Relaxed structures: K2PdF3Cl

In K2PdF3Cl, every K atom was replaced by Li, Rb or Cs. Each began in the structure of K2PdF3Cl, and the atoms and the lattice relaxed within its symmetry.

K2PdF3Cl (Amm2), relaxed in WC (Quantum ESPRESSO):
{"group": "Amm2", "cell": {"a": 3.583, "b": 9.547, "c": 8.099}, "sites": [["Cl", "2b", 0.5, 0, 0.5499], ["F", "2b", 0.5, 0, 0.0232], ["F", "4e", 0.5, 0.2072, 0.2654], ["K", "4d", 0, 0.2188, 0.0003], ["Pd", "2b", 0.5, 0, 0.2717]]}

K2PdF3Cl (Amm2), relaxed in r2SCAN+D3(BJ)-ATM (our DFT code):
{"group": "Amm2", "cell": {"a": 3.563, "b": 9.623, "c": 7.878}, "sites": [["Cl", "2b", 0.5, 0, 0.5609], ["F", "2b", 0.5, 0, 0.0185], ["F", "4e", 0.5, 0.2048, 0.2649], ["K", "4d", 0, 0.2157, 0.9969], ["Pd", "2b", 0.5, 0, 0.2733]]}

K2PdF3Cl (Amm2), relaxed in mBEEF (VASP):
{"group": "Amm2", "cell": {"a": 3.676, "b": 9.775, "c": 7.974}, "sites": [["Cl", "2b", 0.5, 0, 0.5585], ["F", "2b", 0.5, 0, 0.0224], ["F", "4e", 0.5, 0.2017, 0.266], ["K", "4d", 0, 0.2148, 0.9945], ["Pd", "2b", 0.5, 0, 0.2744]]}

K2PdF3Cl (Amm2), relaxed in HISS (our DFT code):
{"group": "Amm2", "cell": {"a": 3.614, "b": 9.711, "c": 8.168}, "sites": [["Cl", "2b", 0.5, 0, 0.549], ["F", "2b", 0.5, 0, 0.0287], ["F", "4e", 0.5, 0.2014, 0.2661], ["K", "4d", 0, 0.2178, 0.997], ["Pd", "2b", 0.5, 0, 0.2724]]}

Li2PdF3Cl (Amm2), unstable to distortion according to a learned potential, relaxed in PBEsol (our DFT code):
{"group": "Amm2", "cell": {"a": 3.051, "b": 9.141, "c": 6.932}, "sites": [["Cl", "2b", 0.5, 0, 0.6396], ["F", "2b", 0.5, 0, 0.0253], ["F", "4e", 0.5, 0.217, 0.3234], ["Li", "4d", 0, 0.1629, 0.8727], ["Pd", "2b", 0.5, 0, 0.3192]]}

Li2PdF3Cl (Amm2), unstable to distortion according to a learned potential, relaxed in WC (Quantum ESPRESSO):
{"group": "Amm2", "cell": {"a": 3.05, "b": 9.173, "c": 6.951}, "sites": [["Cl", "2b", 0.5, 0, 0.6399], ["F", "2b", 0.5, 0, 0.024], ["F", "4e", 0.5, 0.2175, 0.3234], ["Li", "4d", 0, 0.1624, 0.8733], ["Pd", "2b", 0.5, 0, 0.3189]]}

Li2PdF3Cl (Amm2), unstable to distortion according to a learned potential, relaxed in r2SCAN+D3(BJ)-ATM (our DFT code):
{"group": "Amm2", "cell": {"a": 3.037, "b": 9.125, "c": 6.973}, "sites": [["Cl", "2b", 0.5, 0, 0.6385], ["F", "2b", 0.5, 0, 0.025], ["F", "4e", 0.5, 0.2178, 0.3241], ["Li", "4d", 0, 0.1615, 0.8732], ["Pd", "2b", 0.5, 0, 0.3182]]}

Li2PdF3Cl (Amm2), unstable to distortion according to a learned potential, relaxed in HISS (our DFT code):
{"group": "Amm2", "cell": {"a": 3.079, "b": 9.192, "c": 7.028}, "sites": [["Cl", "2b", 0.5, 0, 0.6415], ["F", "2b", 0.5, 0, 0.0361], ["F", "4e", 0.5, 0.2147, 0.3275], ["Li", "4d", 0, 0.1648, 0.861], ["Pd", "2b", 0.5, 0, 0.3217]]}

Li2PdF3Cl (Amm2), unstable to distortion according to a learned potential, relaxed in HSE06 (our DFT code):
{"group": "Amm2", "cell": {"a": 3.094, "b": 9.207, "c": 7.041}, "sites": [["Cl", "2b", 0.5, 0, 0.6407], ["F", "2b", 0.5, 0, 0.0349], ["F", "4e", 0.5, 0.2153, 0.3273], ["Li", "4d", 0, 0.1663, 0.8623], ["Pd", "2b", 0.5, 0, 0.3215]]}

Rb2PdF3Cl (Amm2), relaxed in WC (Quantum ESPRESSO):
{"group": "Amm2", "cell": {"a": 3.797, "b": 9.823, "c": 8.436}, "sites": [["Cl", "2b", 0.5, 0, 0.5385], ["F", "2b", 0.5, 0, 0.0322], ["F", "4e", 0.5, 0.2015, 0.2651], ["Pd", "2b", 0.5, 0, 0.2707], ["Rb", "4d", 0, 0.2205, 0.0024]]}

Rb2PdF3Cl (Amm2), relaxed in r2SCAN+D3(BJ)-ATM (our DFT code):
{"group": "Amm2", "cell": {"a": 3.782, "b": 9.91, "c": 8.194}, "sites": [["Cl", "2b", 0.5, 0, 0.5504], ["F", "2b", 0.5, 0, 0.028], ["F", "4e", 0.5, 0.1989, 0.2648], ["Pd", "2b", 0.5, 0, 0.2727], ["Rb", "4d", 0, 0.217, 0.9978]]}

Rb2PdF3Cl (Amm2), relaxed in mBEEF (VASP):
{"group": "Amm2", "cell": {"a": 3.899, "b": 10.077, "c": 8.31}, "sites": [["Cl", "2b", 0.5, 0, 0.5475], ["F", "2b", 0.5, 0, 0.032], ["F", "4e", 0.5, 0.1957, 0.2659], ["Pd", "2b", 0.5, 0, 0.2736], ["Rb", "4d", 0, 0.2161, 0.9957]]}

Rb2PdF3Cl (Amm2), relaxed in HISS (our DFT code):
{"group": "Amm2", "cell": {"a": 3.813, "b": 9.99, "c": 8.496}, "sites": [["Cl", "2b", 0.5, 0, 0.5383], ["F", "2b", 0.5, 0, 0.0371], ["F", "4e", 0.5, 0.1959, 0.2655], ["Pd", "2b", 0.5, 0, 0.2713], ["Rb", "4d", 0, 0.2197, 0.9993]]}

Cs2PdF3Cl (Amm2), relaxed in WC (Quantum ESPRESSO):
{"group": "Amm2", "cell": {"a": 4.055, "b": 10.155, "c": 8.75}, "sites": [["Cl", "2b", 0.5, 0, 0.5289], ["Cs", "4d", 0, 0.2208, 0.0033], ["F", "2b", 0.5, 0, 0.0404], ["F", "4e", 0.5, 0.1949, 0.2652], ["Pd", "2b", 0.5, 0, 0.2701]]}

Cs2PdF3Cl (Amm2), relaxed in r2SCAN+D3(BJ)-ATM (our DFT code):
{"group": "Amm2", "cell": {"a": 4.085, "b": 10.293, "c": 8.526}, "sites": [["Cl", "2b", 0.5, 0, 0.5403], ["Cs", "4d", 0, 0.2171, 0.9974], ["F", "2b", 0.5, 0, 0.0378], ["F", "4e", 0.5, 0.1915, 0.2654], ["Pd", "2b", 0.5, 0, 0.2726]]}

Cs2PdF3Cl (Amm2), relaxed in mBEEF (VASP):
{"group": "Amm2", "cell": {"a": 4.199, "b": 10.486, "c": 8.708}, "sites": [["Cl", "2b", 0.5, 0, 0.5355], ["Cs", "4d", 0, 0.2169, 0.9959], ["F", "2b", 0.5, 0, 0.0429], ["F", "4e", 0.5, 0.1881, 0.2664], ["Pd", "2b", 0.5, 0, 0.2732]]}

Cs2PdF3Cl (Amm2), relaxed in HISS (our DFT code):
{"group": "Amm2", "cell": {"a": 4.085, "b": 10.366, "c": 8.876}, "sites": [["Cl", "2b", 0.5, 0, 0.5271], ["Cs", "4d", 0, 0.2207, 0.0007], ["F", "2b", 0.5, 0, 0.0465], ["F", "4e", 0.5, 0.1889, 0.2654], ["Pd", "2b", 0.5, 0, 0.2705]]}

Rb2PdF3Cl (Amm2), held on the lattice of K2PdF3Cl, relaxed in r2SCAN (our DFT code):
{"group": "Amm2", "cell": {"a": 3.589, "b": 9.65, "c": 7.981}, "sites": [["Cl", "2b", 0.5, 0, 0.5593], ["F", "2b", 0.5, 0, 0.0234], ["F", "4e", 0.5, 0.2032, 0.2635], ["Pd", "2b", 0.5, 0, 0.2742], ["Rb", "4d", 0, 0.2164, 0.9962]]}

Rb2PdF3Cl (Amm2), held on the lattice of K2PdF3Cl, relaxed in WC (Quantum ESPRESSO):
{"group": "Amm2", "cell": {"a": 3.584, "b": 9.547, "c": 8.099}, "sites": [["Cl", "2b", 0.5, 0, 0.5515], ["F", "2b", 0.5, 0, 0.0247], ["F", "4e", 0.5, 0.2063, 0.2641], ["Pd", "2b", 0.5, 0, 0.2726], ["Rb", "4d", 0, 0.219, 0.9996]]}

Rb2PdF3Cl (Amm2), held on the lattice of K2PdF3Cl, relaxed in r2SCAN+D3(BJ)-ATM (our DFT code):
{"group": "Amm2", "cell": {"a": 3.563, "b": 9.623, "c": 7.879}, "sites": [["Cl", "2b", 0.5, 0, 0.5635], ["F", "2b", 0.5, 0, 0.0209], ["F", "4e", 0.5, 0.2034, 0.2632], ["Pd", "2b", 0.5, 0, 0.2748], ["Rb", "4d", 0, 0.2158, 0.9954]]}

Rb2PdF3Cl (Amm2), held on the lattice of K2PdF3Cl, relaxed in mBEEF (VASP):
{"group": "Amm2", "cell": {"a": 3.676, "b": 9.776, "c": 7.973}, "sites": [["Cl", "2b", 0.5, 0, 0.5608], ["F", "2b", 0.5, 0, 0.0247], ["F", "4e", 0.5, 0.2002, 0.2644], ["Pd", "2b", 0.5, 0, 0.2758], ["Rb", "4d", 0, 0.2144, 0.9931]]}

Rb2PdF3Cl (Amm2), held on the lattice of K2PdF3Cl, relaxed in HISS (our DFT code):
{"group": "Amm2", "cell": {"a": 3.614, "b": 9.709, "c": 8.17}, "sites": [["Cl", "2b", 0.5, 0, 0.5502], ["F", "2b", 0.5, 0, 0.0301], ["F", "4e", 0.5, 0.2005, 0.2646], ["Pd", "2b", 0.5, 0, 0.2731], ["Rb", "4d", 0, 0.2179, 0.9969]]}

Rb2PdF3Cl (Amm2), held on the lattice of K2PdF3Cl, relaxed in HSE06 (our DFT code):
{"group": "Amm2", "cell": {"a": 3.658, "b": 9.721, "c": 8.182}, "sites": [["Cl", "2b", 0.5, 0, 0.5504], ["F", "2b", 0.5, 0, 0.0295], ["F", "4e", 0.5, 0.201, 0.2648], ["Pd", "2b", 0.5, 0, 0.2733], ["Rb", "4d", 0, 0.2175, 0.9967]]}
